Relaxed point defects in Sc2IrO6 (P321)

Each is one defect in a periodic cell, named by the atoms that it adds and removes. Nearby atoms may have rearranged, and its site needn't be the most stable one. Unless it was free, the lattice is the bulk crystal's, which may come from another functional.

One O vacancy (Ir12O71Sc24, net moment 0.1 μB), relaxed in r2SCAN:
107
Lattice="4.3669 -7.5638 0 -8.7339 0 0 13.1008 -7.5638 -19.1051" pbc="T T T"
Sc 11.475 -10.372 -19.096
Ir 13.077 -7.598 -19.103
O 16.118 -14.253 -18.059
O 10.134 -14.483 -18.006
O 12.944 -9.19 -18.03
O 14.376 -11.778 -17.862
O 13.2 -14.253 -17.795
O 11.552 -11.972 -17.812
O 8.599 -11.664 -17.754
O 10.113 -9.343 -17.784
O 7.338 -9.228 -17.774
Sc 5.645 -10.08 -16.902
Sc 9.972 -12.888 -16.694
Ir 13.004 -12.693 -16.73
Ir 8.712 -10.067 -16.7
Sc 10.475 -7.539 -16.704
O 13.003 -11.082 -15.678
O 11.642 -13.564 -15.622
O 14.466 -13.406 -15.6
O 9.999 -11.006 -15.624
O 7.197 -10.635 -15.602
O 8.865 -8.484 -15.626
O 8.543 -13.52 -15.359
O 11.773 -8.482 -15.362
Sc 7.108 -12.325 -14.416
Sc 11.526 -10.396 -14.336
Ir 4.254 -7.583 -14.24
Sc 7.76 -7.468 -14.218
O 4.438 -9.315 -13.448
O 5.85 -6.987 -13.358
O 3.106 -6.511 -13.202
O 8.755 -11.654 -13.069
O 11.7 -11.989 -13.027
O 5.728 -11.702 -12.977
O 10.24 -9.314 -13.01
O 7.468 -9.213 -13.027
O 9.003 -6.626 -12.969
Ir 8.811 -10.1 -11.961
Sc 5.764 -9.821 -11.963
Sc 5.702 -5.342 -11.999
Sc 1.806 -7.566 -11.873
Ir 0.054 -5.02 -11.895
O 10.102 -11.051 -10.896
O 4.355 -10.995 -10.856
O 7.351 -10.769 -10.89
O 7.417 -5.902 -10.877
O 8.952 -8.514 -10.848
O 1.446 -5.788 -10.81
O 3.119 -8.492 -10.628
O 5.863 -8.273 -10.614
O 4.31 -5.979 -10.617
Sc 7.61 -7.59 -9.558
Sc 2.837 -4.792 -9.551
Sc 2.787 -10.331 -9.546
Ir 4.424 -7.574 -9.549
O 4.292 -9.172 -8.498
O 5.858 -6.875 -8.496
O 3.084 -6.684 -8.511
O 7.411 -9.263 -8.252
O 1.436 -9.343 -8.248
O 0.172 -6.645 -8.243
O -1.414 -4.378 -8.246
O 1.343 -4.142 -8.244
O 4.36 -4.125 -8.248
Ir 8.764 -10.095 -7.161
Sc 5.706 -9.849 -7.165
Sc 1.78 -7.572 -7.171
Sc 5.708 -5.31 -7.159
Ir 0.03 -5.054 -7.17
O 0.165 -8.506 -6.094
O -1.322 -5.897 -6.088
O 1.431 -5.809 -6.088
O -3.033 -3.452 -6.091
O -0.024 -3.465 -6.084
O 2.951 -3.21 -6.093
O 3.054 -8.479 -5.838
O 5.82 -8.279 -5.838
O 4.27 -5.98 -5.837
Sc -1.169 -7.581 -4.782
Ir 4.378 -7.578 -4.781
Sc 2.78 -4.82 -4.775
Sc -1.576 -2.78 -4.774
O -2.917 -6.881 -3.724
O 3.046 -6.687 -3.726
O -0.107 -1.612 -3.725
O 0.139 -6.655 -3.469
O -1.453 -4.392 -3.47
O 1.301 -4.151 -3.467
O -4.423 -4.134 -3.475
O -2.964 -1.798 -3.476
O -5.726 -1.702 -3.482
Sc 1.742 -7.59 -2.401
Sc -3.062 -5.314 -2.394
Ir -0.008 -5.065 -2.392
Ir -4.376 -2.54 -2.395
Sc 1.304 -2.297 -2.394
O -1.361 -5.91 -1.312
O 1.4 -5.823 -1.32
O -3.08 -3.463 -1.313
O -0.071 -3.472 -1.316
O -5.822 -3.216 -1.32
O -4.241 -0.953 -1.319
O -1.344 -0.922 -1.059
O -4.469 -5.995 -1.05
O -7.313 -0.744 -1.043
Sc 2.766 -4.843 -0.029
Sc -5.581 -0.029 -0.013
